Relaxed structures from a DFT study of Sn on Si's site at the single Shockley stacking fault (3,1) on (0001) in SiC (P63mc); 4H polytype

They can include metastable forms, forms that only their symmetry keeps from distorting, and reference structures, such as a clean host or a free molecule. Many lattices were held, and may come from another functional. Learned potentials proposed many of the starting structures, and made any amorphous part.

A periodic cell with the fault and a point defect at one site (144 C, 143 Si and 1 Sn atoms), relaxed in r2SCAN:
288
Lattice="9.2277 -5.3276 0 0 10.6552 0 -1.538 -0.8879 30.2142" pbc="T T T"
Si 4.615 -2.663 0.008
Si 7.691 -2.663 0.009
Si 0.001 0 0.008
Si 3.076 0 0.007
Si 6.153 0 0.007
Si 1.538 2.664 0.007
Si 4.615 2.664 0.007
Si 7.691 2.664 0.007
Si 0.001 5.328 0.008
Si 3.077 5.329 0.007
Si 6.153 5.329 0.007
Si 1.539 7.992 0.009
C 4.615 -2.663 1.899
C 7.691 -2.664 1.9
C 0.001 0 1.9
C 3.077 0 1.899
C 6.153 0 1.899
C 1.539 2.664 1.899
C 4.615 2.664 1.898
C 7.691 2.664 1.899
C 0.002 5.328 1.9
C 3.077 5.328 1.899
C 6.153 5.328 1.899
C 1.539 7.992 1.901
Si 7.691 -4.439 2.522
Si 3.077 -1.775 2.522
Si 6.153 -1.776 2.522
Si 1.539 0.888 2.521
Si 4.615 0.888 2.521
Si 7.691 0.888 2.521
Si 0.001 3.552 2.522
Si 3.077 3.552 2.521
Si 6.153 3.552 2.521
Si 1.539 6.216 2.522
Si 4.615 6.216 2.521
Si 0.001 8.88 2.522
C 7.691 -4.44 4.407
C 3.077 -1.776 4.407
C 6.153 -1.776 4.407
C 1.539 0.888 4.407
C 4.615 0.888 4.406
C 7.691 0.888 4.407
C 0.001 3.552 4.407
C 3.077 3.552 4.406
C 6.153 3.552 4.406
C 1.539 6.215 4.407
C 4.615 6.216 4.407
C 0.001 8.879 4.407
Si 6.153 -3.552 5.037
Si 1.539 -0.888 5.037
Si 4.615 -0.888 5.036
Si 7.691 -0.888 5.037
Si 0.001 1.775 5.036
Si 3.077 1.776 5.036
Si 6.153 1.776 5.036
Si 1.539 4.44 5.036
Si 4.615 4.44 5.036
Si 7.691 4.439 5.036
Si 0.001 7.103 5.037
Si 3.077 7.104 5.036
C 6.152 -3.553 6.928
C 1.538 -0.889 6.928
C 4.614 -0.888 6.928
C 7.691 -0.889 6.928
C 0.001 1.775 6.928
C 3.076 1.775 6.928
C 6.152 1.775 6.927
C 1.539 4.439 6.928
C 4.614 4.439 6.927
C 7.69 4.439 6.927
C 0.001 7.103 6.928
C 3.076 7.103 6.927
Si 7.69 -4.441 7.55
Si 3.077 -1.776 7.55
Si 6.152 -1.776 7.55
Si 7.69 0.887 7.55
Si 6.152 3.551 7.55
Si 1.539 6.215 7.55
Si 4.614 6.215 7.55
Si 0 8.879 7.55
Si 1.539 0.887 7.55
Si 4.614 0.887 7.55
Si 0.001 3.551 7.55
Si 3.076 3.551 7.55
C 7.69 -4.441 9.435
C 3.077 -1.776 9.435
C 6.153 -1.776 9.435
C 1.539 0.887 9.436
C 4.614 0.887 9.436
C 7.69 0.887 9.435
C 0.001 3.551 9.436
C 3.077 3.551 9.436
C 6.152 3.551 9.435
C 1.539 6.215 9.435
C 4.614 6.215 9.435
C 0.001 8.879 9.435
Si 4.615 -2.664 10.064
Si 7.691 -2.665 10.064
Si 0.001 0 10.065
Si 3.077 0 10.066
Si 6.152 0 10.065
Si 1.539 2.663 10.066
Si 4.614 2.663 10.066
Si 7.69 2.663 10.064
Si 0.001 5.327 10.064
Si 3.077 5.327 10.065
Si 6.152 5.327 10.064
Si 1.539 7.991 10.064
C 4.615 -2.663 11.955
C 7.692 -2.665 11.955
C 0.002 0 11.958
C 3.077 0 11.958
C 6.153 0 11.958
C 1.54 2.663 11.959
C 4.615 2.663 11.958
C 7.69 2.663 11.955
C 0.002 5.327 11.955
C 3.077 5.327 11.958
C 6.152 5.327 11.955
C 1.539 7.992 11.955
Si 7.69 -4.441 12.578
Si 3.077 -1.777 12.579
Si 6.155 -1.777 12.578
Si 1.54 0.888 12.583
Si 4.614 0.888 12.583
Si 7.692 0.887 12.578
Si 0.001 3.552 12.579
Si 3.077 3.55 12.583
Si 6.153 3.552 12.579
Si 1.54 6.217 12.578
Si 4.615 6.217 12.578
Si 0 8.879 12.577
C 7.688 -4.442 14.463
C 3.077 -1.776 14.466
C 6.157 -1.777 14.463
C 1.54 0.888 14.472
C 4.615 0.888 14.471
C 7.694 0.886 14.462
C 0.002 3.552 14.466
C 3.077 3.551 14.471
C 6.153 3.552 14.466
C 1.54 6.219 14.463
C 4.615 6.219 14.462
C -0.002 8.878 14.462
Si 6.153 -3.552 15.089
Si 1.534 -0.892 15.087
Si 4.62 -0.892 15.086
Si 7.692 -0.889 15.092
Si -0.005 1.773 15.087
Si 3.077 1.776 15.104
Si 6.159 1.773 15.086
Si 1.538 4.446 15.086
Si 4.616 4.446 15.086
Si 7.69 4.439 15.092
Si 0.001 7.104 15.089
Si 3.077 7.104 15.092
C 6.152 -3.552 16.976
C 1.529 -0.898 16.968
C 4.623 -0.898 16.968
C 7.69 -0.888 16.982
C -0.012 1.772 16.968
C 3.076 1.775 17.008
C 6.165 1.772 16.968
C 7.69 4.44 16.983
C 1.535 4.452 16.968
C 4.618 4.452 16.968
C 0 7.103 16.976
C 3.076 7.102 16.982
Si 4.617 -2.671 17.612
Si 7.682 -2.663 17.612
Si 0.002 0 17.61
Si 3.076 -0.037 17.586
Si 6.151 0 17.61
Si 1.507 2.682 17.586
Si 4.645 2.681 17.586
Si 7.698 2.665 17.612
Si -0.005 5.333 17.612
Si 3.076 5.325 17.61
Si 6.157 5.333 17.612
Si 1.535 7.984 17.612
C 3.075 -0.189 19.445
C 1.374 2.758 19.445
C 4.776 2.757 19.445
C 4.621 -2.696 19.508
C 7.657 -2.656 19.508
C 0.009 0.005 19.509
C 6.142 0.005 19.509
C 7.721 2.672 19.509
C -0.024 5.349 19.509
C 3.075 5.316 19.509
C 6.175 5.35 19.509
C 1.529 7.959 19.508
Si 6.151 -3.552 20.143
Si 1.527 -0.934 20.135
Si 4.623 -0.933 20.135
Si 7.68 -0.884 20.138
Si -0.045 1.789 20.135
Si 6.195 1.789 20.136
Si 7.698 4.444 20.139
Si 1.503 4.47 20.135
Si 4.648 4.47 20.136
Si -0.001 7.103 20.143
Si 3.075 7.092 20.138
Sn 3.075 1.775 20.153
C 6.151 -3.552 22.04
C 1.541 -0.89 22.037
C 4.609 -0.89 22.037
C 7.686 -0.887 22.036
C 0 1.78 22.037
C 6.15 1.779 22.038
C 1.534 4.436 22.037
C 4.616 4.436 22.038
C 7.692 4.441 22.036
C -0.001 7.103 22.04
C 3.075 7.1 22.036
C 3.075 1.775 22.245
Si 4.612 -2.667 22.666
Si 7.687 -2.662 22.666
Si 0.002 0.001 22.662
Si 3.075 -0.021 22.713
Si 6.148 0.001 22.662
Si 1.519 2.674 22.714
Si 4.631 2.673 22.714
Si 7.691 2.666 22.666
Si -0.004 5.327 22.666
Si 3.075 5.324 22.662
Si 6.154 5.327 22.666
Si 1.538 7.988 22.665
C 4.612 -2.667 24.555
C 7.688 -2.661 24.555
C 0.001 0.001 24.552
C 3.076 -0.017 24.588
C 6.15 0.001 24.553
C 1.523 2.672 24.588
C 4.628 2.672 24.589
C 7.691 2.666 24.555
C -0.004 5.328 24.555
C 3.075 5.325 24.553
C 6.154 5.328 24.555
C 1.539 7.989 24.555
Si 7.691 -4.437 25.185
Si 3.076 -1.787 25.202
Si 6.149 -1.776 25.185
Si 1.535 0.887 25.197
Si 4.616 0.887 25.198
Si 7.688 0.89 25.185
Si -0.01 3.557 25.202
Si 3.076 3.554 25.198
Si 6.161 3.557 25.202
Si 1.536 6.213 25.185
Si 4.615 6.213 25.185
Si 0.002 8.879 25.185
C 7.691 -4.438 27.08
C 3.076 -1.782 27.09
C 6.15 -1.775 27.08
C 1.538 0.888 27.087
C 4.615 0.888 27.088
C 7.689 0.89 27.08
C -0.005 3.555 27.09
C 3.076 3.553 27.087
C 6.158 3.555 27.09
C 1.538 6.214 27.08
C 4.615 6.214 27.08
C 0.002 8.88 27.08
Si 4.615 -2.666 27.707
Si 7.688 -2.663 27.707
Si 0 0 27.706
Si 3.076 -0.002 27.707
Si 6.153 0 27.706
Si 1.536 2.665 27.707
Si 4.616 2.665 27.707
Si 7.693 2.665 27.707
Si -0.001 5.33 27.707
Si 3.076 5.328 27.706
Si 6.154 5.33 27.707
Si 1.538 7.989 27.707
C 4.616 -2.665 29.593
C 7.689 -2.664 29.593
C 0 0 29.592
C 3.077 0 29.593
C 6.153 0 29.592
C 1.538 2.665 29.593
C 4.615 2.664 29.593
C 7.692 2.664 29.593
C 0.001 5.329 29.593
C 3.077 5.329 29.592
C 6.153 5.329 29.593
C 1.538 7.991 29.593

A periodic cell with the fault and a point defect at one site (144 C, 143 Si and 1 Sn atoms), relaxed in r2SCAN:
288
Lattice="9.2277 -5.3276 0 0 10.6552 0 -1.538 -0.8879 30.2142" pbc="T T T"
C 3.242 -0.094 1.824
C 1.54 2.854 1.825
C 9.066 5.234 1.825
C 4.638 -2.685 1.889
C 7.7 -2.667 1.888
C 6.184 -0.007 1.889
C 7.669 2.643 1.889
C 4.608 2.66 1.887
C 6.124 5.32 1.889
C -0.006 5.359 1.889
C 3.086 5.359 1.889
C 1.54 8.002 1.888
Si 7.648 -4.449 2.511
Si 3.109 -1.808 2.51
Si 6.161 -1.779 2.514
Sn 1.54 0.889 2.525
Si 4.66 0.879 2.51
Si 7.692 0.889 2.518
Si 6.146 3.548 2.514
Si -0.011 3.596 2.51
Si 3.092 3.596 2.51
Si 1.54 6.225 2.514
Si 4.616 6.216 2.517
Si -0.029 8.847 2.511
C 7.692 -4.439 4.407
C 3.077 -1.775 4.407
C 6.154 -1.776 4.406
C 4.615 0.889 4.407
C 7.691 0.889 4.408
C 0.002 3.552 4.407
C 3.077 3.552 4.407
C 6.152 3.552 4.406
C 1.539 6.217 4.406
C 4.615 6.216 4.408
C 0.002 8.881 4.407
C 1.539 0.889 4.614
Si 6.152 -3.551 5.041
Si 4.616 -0.888 5.041
Si 7.691 -0.886 5.041
Si 6.154 1.777 5.041
Si 1.539 4.441 5.041
Si 4.616 4.441 5.041
Si 7.69 4.44 5.041
Si 0.001 7.103 5.041
Si 3.078 7.103 5.041
Si 1.539 -0.908 5.086
Si -0.016 1.787 5.086
Si 3.095 1.787 5.086
C 6.151 -3.551 6.936
C 4.613 -0.887 6.938
C 7.689 -0.886 6.936
C 6.154 1.777 6.936
C 1.539 4.438 6.938
C 4.616 4.441 6.936
C 7.692 4.441 6.938
C 0 7.102 6.936
C 3.077 7.102 6.936
C 1.539 -0.905 6.968
C -0.014 1.785 6.968
C 3.092 1.785 6.968
Si 7.683 -4.439 7.572
Si 3.08 -1.781 7.572
Si 6.152 -1.775 7.56
Si 1.539 0.888 7.566
Si 4.622 0.888 7.572
Si 7.69 0.888 7.56
Si -0.003 3.558 7.572
Si 3.08 3.558 7.572
Si 6.153 3.553 7.56
Si 1.539 6.215 7.56
Si 4.615 6.216 7.56
Si -0.003 8.874 7.572
C 6.153 -1.776 9.448
C 7.69 0.888 9.448
C 6.151 3.552 9.449
C 1.538 6.217 9.448
C 4.614 6.216 9.448
C 7.686 -4.441 9.456
C 3.08 -1.777 9.456
C 1.538 0.888 9.453
C 4.617 0.886 9.456
C 0 3.556 9.456
C 3.076 3.556 9.456
C -0.004 8.878 9.456
Si 4.617 -2.664 10.082
Si 7.69 -2.663 10.081
Si -0.001 0 10.082
Si 3.077 0 10.082
Si 6.154 -0.001 10.082
Si 1.538 2.665 10.082
Si 4.614 2.664 10.081
Si 7.688 2.663 10.082
Si 0 5.331 10.082
Si 3.076 5.331 10.082
Si 6.15 5.327 10.082
Si 1.538 7.992 10.081
C 4.615 -2.664 11.974
C 7.689 -2.664 11.973
C -0.001 0 11.973
C 3.076 0 11.974
C 6.152 -0.001 11.974
C 1.537 2.664 11.974
C 4.613 2.664 11.973
C 7.688 2.664 11.974
C 0 5.329 11.974
C 3.075 5.329 11.974
C 6.15 5.327 11.974
C 1.538 7.992 11.973
Si 7.689 -4.44 12.595
Si 3.076 -1.776 12.596
Si 6.152 -1.776 12.597
Si 1.537 0.888 12.596
Si 4.614 0.888 12.596
Si 7.689 0.888 12.597
Si 0 3.552 12.596
Si 3.075 3.553 12.596
Si 6.151 3.552 12.597
Si 1.537 6.217 12.597
Si 4.613 6.216 12.597
Si -0.001 8.88 12.595
C 7.689 -4.44 14.482
C 3.075 -1.776 14.482
C 6.151 -1.776 14.483
C 1.537 0.888 14.483
C 4.613 0.888 14.482
C 7.689 0.888 14.483
C -0.001 3.552 14.482
C 3.075 3.552 14.482
C 6.151 3.552 14.483
C 1.537 6.216 14.483
C 4.613 6.216 14.483
C -0.001 8.879 14.482
Si 6.151 -3.552 15.107
Si 1.537 -0.888 15.106
Si 4.613 -0.888 15.107
Si 7.689 -0.888 15.107
Si -0.001 1.776 15.106
Si 3.075 1.776 15.106
Si 6.151 1.776 15.107
Si 1.537 4.44 15.107
Si 4.613 4.44 15.107
Si 7.689 4.44 15.107
Si -0.001 7.104 15.107
Si 3.075 7.104 15.107
C 6.151 -3.552 16.993
C 1.537 -0.888 16.993
C 4.613 -0.888 16.993
C 7.689 -0.888 16.993
C -0.001 1.776 16.993
C 3.075 1.776 16.993
C 6.151 1.776 16.993
C 1.537 4.44 16.993
C 4.613 4.44 16.993
C 7.689 4.44 16.993
C -0.001 7.104 16.993
C 3.075 7.104 16.993
Si 4.613 -2.664 17.622
Si 7.689 -2.664 17.622
Si -0.001 0 17.622
Si 3.075 0 17.622
Si 6.151 0 17.622
Si 1.537 2.664 17.622
Si 4.613 2.664 17.622
Si 7.689 2.664 17.622
Si -0.001 5.328 17.622
Si 3.075 5.328 17.622
Si 6.151 5.328 17.622
Si 1.537 7.991 17.622
C 4.613 -2.664 19.513
C 7.689 -2.664 19.513
C -0.001 0 19.513
C 3.074 0 19.512
C 6.15 0 19.513
C 1.536 2.663 19.513
C 4.612 2.663 19.513
C 7.688 2.664 19.513
C -0.001 5.327 19.513
C 3.074 5.327 19.512
C 6.151 5.327 19.513
C 1.536 7.991 19.513
Si 6.151 -3.552 20.14
Si 1.536 -0.888 20.141
Si 4.612 -0.888 20.14
Si 7.688 -0.889 20.14
Si -0.001 1.775 20.141
Si 3.074 1.775 20.14
Si 6.151 1.776 20.14
Si 1.536 4.439 20.14
Si 4.613 4.44 20.14
Si 7.688 4.439 20.141
Si -0.002 7.103 20.14
Si 3.074 7.103 20.14
C 6.15 -3.552 22.031
C 1.536 -0.888 22.032
C 4.612 -0.888 22.031
C 7.688 -0.889 22.031
C -0.001 1.775 22.032
C 3.074 1.775 22.031
C 6.151 1.776 22.031
C 1.536 4.439 22.031
C 4.613 4.439 22.031
C 7.688 4.439 22.032
C -0.002 7.103 22.031
C 3.074 7.103 22.031
Si 4.612 -2.664 22.653
Si 7.688 -2.665 22.655
Si -0.001 0 22.656
Si 3.074 0 22.655
Si 6.15 0 22.653
Si 1.537 2.663 22.655
Si 4.613 2.664 22.653
Si 7.689 2.663 22.655
Si -0.001 5.327 22.653
Si 3.074 5.327 22.653
Si 6.151 5.327 22.655
Si 1.536 7.991 22.655
C 4.613 -2.664 24.538
C 7.689 -2.664 24.541
C -0.001 0 24.542
C 3.075 0 24.541
C 6.151 0 24.537
C 1.538 2.663 24.541
C 4.614 2.664 24.538
C 7.69 2.664 24.541
C -0.001 5.327 24.538
C 3.076 5.327 24.537
C 6.152 5.328 24.541
C 1.537 7.991 24.541
Si 7.69 -4.44 25.172
Si 3.076 -1.776 25.169
Si 6.15 -1.775 25.167
Si 1.537 0.887 25.172
Si 4.615 0.889 25.167
Si 7.69 0.886 25.167
Si 0 3.552 25.169
Si 3.077 3.552 25.167
Si 6.151 3.552 25.169
Si 1.537 6.214 25.167
Si 4.612 6.217 25.167
Si 0 8.88 25.172
C 7.691 -4.439 27.066
C 3.077 -1.775 27.061
C 6.149 -1.774 27.058
C 1.539 0.888 27.067
C 4.618 0.891 27.058
C 7.691 0.884 27.058
C 0.001 3.552 27.061
C 3.081 3.554 27.058
C 6.153 3.552 27.061
C 1.538 6.212 27.058
C 4.612 6.219 27.058
C 0.001 8.88 27.066
Si 4.614 -2.663 27.685
Si 7.686 -2.659 27.679
Si 0.001 0 27.697
Si 3.083 0.003 27.679
Si 6.153 0 27.683
Si 1.544 2.668 27.679
Si 4.616 2.665 27.685
Si 7.69 2.658 27.679
Si 0.001 5.327 27.686
Si 3.077 5.328 27.683
Si 6.147 5.33 27.679
Si 1.54 7.985 27.679
C 4.616 -2.663 29.575
C 7.682 -2.654 29.56
C 0.002 0.001 29.601
C 3.091 0.005 29.56
C 6.154 0.001 29.569
C 1.55 2.674 29.56
C 4.616 2.665 29.575
C 7.688 2.651 29.56
C 0.002 5.329 29.575
C 3.078 5.329 29.569
C 6.141 5.332 29.56
C 1.543 7.979 29.56
Si 6.155 -3.551 30.203
Si 1.572 -0.906 30.179
Si 4.623 -0.888 30.206
Si 7.689 -0.881 30.206
Si 0.002 1.814 30.179
Si 3.077 1.776 30.202
Si 6.149 1.771 30.206
Si 1.543 4.447 30.206
Si 4.608 4.44 30.206
Si 7.66 4.422 30.179
Si 0.002 7.105 30.203
Si 3.082 7.099 30.206

A periodic cell with the fault and a point defect at one site (144 C, 143 Si and 1 Sn atoms), relaxed in r2SCAN:
288
Lattice="9.2277 -5.3276 0 0 10.6552 0 -1.538 -0.8879 30.2142" pbc="T T T"
Si 4.605 -2.657 -0.001
Sn 0.002 0.001 0.004
Si 6.153 0.001 -0.002
Si 4.626 2.671 -0.001
Si 0.002 5.317 -0.001
Si 3.078 5.329 -0.002
C 4.613 -2.661 1.896
C 7.688 -2.665 1.895
C 3.076 0.006 1.895
C 6.153 0.002 1.897
C 1.543 2.662 1.895
C 4.618 2.667 1.896
C 7.696 2.665 1.895
C 0.002 5.326 1.896
C 3.077 5.329 1.897
C 6.155 5.333 1.895
C 1.535 7.992 1.895
C 0.002 0.002 2.099
Si 3.075 -1.772 2.519
Si 6.15 -1.774 2.523
Si 4.617 0.892 2.523
Si 7.693 0.887 2.523
Si 0.002 3.55 2.519
Si 3.08 3.554 2.523
Si 6.156 3.555 2.519
Si 1.538 6.215 2.523
Si 4.614 6.22 2.523
Si 7.674 -4.428 2.57
Si 1.557 0.899 2.57
Si 0.002 8.862 2.57
C 7.676 -4.43 4.445
C 3.075 -1.773 4.41
C 6.15 -1.774 4.412
C 1.553 0.898 4.445
C 4.617 0.892 4.413
C 7.692 0.887 4.413
C 0.001 3.551 4.41
C 3.08 3.554 4.413
C 6.155 3.555 4.41
C 1.538 6.215 4.412
C 4.613 6.219 4.412
C 0.001 8.864 4.445
Si 4.613 -0.884 5.042
Si 7.689 -0.888 5.042
Si 6.155 1.777 5.043
Si 1.54 4.439 5.042
Si 4.616 4.443 5.043
Si 3.074 7.105 5.042
Si 6.144 -3.545 5.058
Si 1.541 -0.888 5.055
Si 0.001 1.78 5.055
Si 3.086 1.783 5.058
Si 7.689 4.44 5.055
Si 0.001 7.094 5.058
C 6.146 -3.547 6.947
C 1.539 -0.887 6.944
C 4.613 -0.885 6.937
C 7.689 -0.888 6.937
C 0 1.778 6.944
C 3.081 1.78 6.947
C 6.154 1.777 6.937
C 1.539 4.439 6.937
C 4.615 4.442 6.937
C 7.689 4.44 6.945
C 0 7.098 6.947
C 3.074 7.105 6.937
Si 7.688 -4.437 7.564
Si 3.077 -1.775 7.562
Si 6.15 -1.773 7.563
Si 1.54 0.89 7.564
Si 4.616 0.89 7.563
Si 7.689 0.887 7.564
Si 0 3.554 7.562
Si 3.078 3.555 7.563
Si 6.151 3.553 7.563
Si 1.539 6.214 7.563
Si 4.611 6.217 7.563
Si 0 8.878 7.564
C 7.689 -4.438 9.449
C 3.076 -1.775 9.448
C 6.151 -1.773 9.449
C 1.538 0.889 9.449
C 4.615 0.889 9.449
C 7.689 0.888 9.449
C 0 3.554 9.448
C 3.076 3.554 9.449
C 6.151 3.552 9.448
C 1.539 6.216 9.449
C 4.613 6.216 9.449
C 0 8.88 9.449
Si 4.614 -2.663 10.078
Si 7.69 -2.662 10.078
Si 0 0.001 10.078
Si 3.076 0.001 10.078
Si 6.152 0.001 10.08
Si 1.538 2.665 10.078
Si 4.613 2.665 10.078
Si 7.689 2.665 10.078
Si 0 5.329 10.078
Si 3.076 5.329 10.08
Si 6.151 5.329 10.078
Si 1.538 7.992 10.078
C 4.614 -2.663 11.97
C 7.69 -2.663 11.97
C 0 0.001 11.97
C 3.076 0.001 11.97
C 6.152 0.001 11.971
C 1.538 2.665 11.97
C 4.614 2.665 11.97
C 7.689 2.665 11.97
C 0 5.329 11.97
C 3.076 5.329 11.971
C 6.152 5.328 11.97
C 1.538 7.992 11.97
Si 7.69 -4.439 12.592
Si 3.076 -1.775 12.592
Si 6.152 -1.775 12.593
Si 1.538 0.889 12.592
Si 4.614 0.889 12.593
Si 7.69 0.889 12.593
Si 0 3.553 12.592
Si 3.076 3.553 12.593
Si 6.152 3.553 12.593
Si 1.538 6.217 12.593
Si 4.614 6.217 12.593
Si 0 8.88 12.592
C 7.69 -4.439 14.479
C 3.076 -1.775 14.479
C 6.152 -1.776 14.479
C 1.538 0.888 14.479
C 4.614 0.888 14.479
C 7.69 0.888 14.479
C 0 3.552 14.479
C 3.076 3.552 14.479
C 6.152 3.552 14.479
C 1.538 6.216 14.479
C 4.614 6.216 14.479
C 0 8.88 14.479
Si 6.152 -3.551 15.103
Si 1.538 -0.888 15.103
Si 4.614 -0.888 15.103
Si 7.69 -0.888 15.103
Si 0 1.776 15.103
Si 3.076 1.776 15.103
Si 6.152 1.776 15.103
Si 1.538 4.44 15.103
Si 4.614 4.44 15.103
Si 7.69 4.44 15.103
Si 0 7.104 15.103
Si 3.076 7.104 15.103
C 6.152 -3.552 16.989
C 1.538 -0.888 16.989
C 4.614 -0.888 16.989
C 7.69 -0.888 16.989
C 0 1.775 16.989
C 3.076 1.775 16.989
C 6.152 1.776 16.989
C 1.538 4.439 16.989
C 4.614 4.439 16.989
C 7.69 4.439 16.99
C 0 7.103 16.989
C 3.076 7.103 16.989
Si 4.614 -2.664 17.618
Si 7.69 -2.664 17.618
Si 0 0 17.618
Si 3.076 0 17.618
Si 6.152 0 17.618
Si 1.538 2.663 17.618
Si 4.614 2.663 17.618
Si 7.69 2.664 17.619
Si 0 5.327 17.618
Si 3.076 5.327 17.617
Si 6.152 5.327 17.619
Si 1.538 7.991 17.618
C 4.614 -2.665 19.508
C 7.689 -2.665 19.509
C 0 -0.001 19.51
C 3.075 -0.001 19.508
C 6.152 -0.001 19.508
C 1.537 2.663 19.508
C 4.614 2.663 19.509
C 7.689 2.663 19.51
C -0.001 5.327 19.509
C 3.076 5.327 19.508
C 6.152 5.327 19.51
C 1.538 7.991 19.509
Si 6.152 -3.553 20.138
Si 1.537 -0.889 20.137
Si 4.614 -0.889 20.135
Si 7.689 -0.889 20.136
Si 0 1.775 20.137
Si 3.076 1.775 20.137
Si 6.152 1.775 20.138
Si 1.538 4.439 20.134
Si 4.613 4.439 20.137
Si 7.689 4.439 20.139
Si 0 7.103 20.138
Si 3.075 7.103 20.136
C 6.151 -3.553 22.029
C 1.538 -0.889 22.029
C 4.613 -0.889 22.024
C 7.689 -0.89 22.028
C 0 1.775 22.029
C 3.076 1.775 22.028
C 6.151 1.775 22.029
C 1.538 4.439 22.024
C 4.613 4.439 22.029
C 7.689 4.439 22.031
C -0.001 7.102 22.029
C 3.075 7.103 22.028
Si 4.613 -2.663 22.649
Si 3.078 -0.001 22.649
Si 6.15 -0.003 22.649
Si 1.538 2.665 22.649
Si 0.001 5.325 22.649
Si 3.074 5.326 22.649
Si 7.689 -2.665 22.652
Si 0 -0.001 22.653
Si 4.614 2.663 22.652
Si 7.689 2.662 22.653
Si 6.151 5.327 22.653
Si 1.537 7.99 22.652
C 4.611 -2.66 24.533
C 7.69 -2.665 24.539
C 0.003 0.001 24.541
C 3.081 0 24.533
C 6.149 -0.005 24.533
C 1.54 2.667 24.533
C 4.615 2.664 24.539
C 7.69 2.66 24.541
C 0.002 5.323 24.533
C 3.071 5.327 24.533
C 6.149 5.328 24.54
C 1.537 7.991 24.539
Si 7.69 -4.44 25.17
Si 3.075 -1.774 25.168
Si 6.151 -1.779 25.168
Si 1.548 0.893 25.157
Si 4.617 0.888 25.168
Si 7.69 0.876 25.157
Si 0.002 3.549 25.169
Si 3.078 3.554 25.168
Si 6.152 3.551 25.17
Si 1.535 6.215 25.169
Si 4.604 6.221 25.157
Si 0.001 8.879 25.17
C 1.561 0.901 27.039
C 7.691 0.863 27.039
C 4.593 6.229 27.039
C 7.691 -4.442 27.066
C 3.072 -1.77 27.064
C 6.15 -1.783 27.064
C 4.622 0.89 27.063
C 0.003 3.545 27.064
C 3.082 3.558 27.063
C 6.155 3.553 27.066
C 1.531 6.217 27.064
C -0.001 8.881 27.066
Si 4.606 -2.659 27.686
Si 7.691 -2.668 27.691
Si 0.032 0.018 27.658
Si 3.085 0.006 27.686
Si 6.154 -0.01 27.686
Si 7.691 2.629 27.658
Si 1.548 2.669 27.686
Si 4.618 2.666 27.691
Si 0 5.318 27.686
Si 3.069 5.334 27.686
Si 6.122 5.346 27.658
Si 1.535 7.994 27.691
C 0.165 0.095 29.512
C 7.691 2.477 29.512
C 5.991 5.423 29.512
C 7.691 -2.674 29.583
C 4.59 -2.642 29.578
C 3.108 0.012 29.578
C 6.148 -0.031 29.578
C 1.565 2.686 29.578
C 4.625 2.671 29.583
C 0.007 5.297 29.578
C 3.047 5.34 29.578
C 1.53 7.998 29.583
Si 6.118 -3.52 30.207
Si 1.583 -0.871 30.207
Si 6.145 1.731 30.207
Si 0.037 1.807 30.207
Si 4.572 4.456 30.207
Si 0.01 7.059 30.207
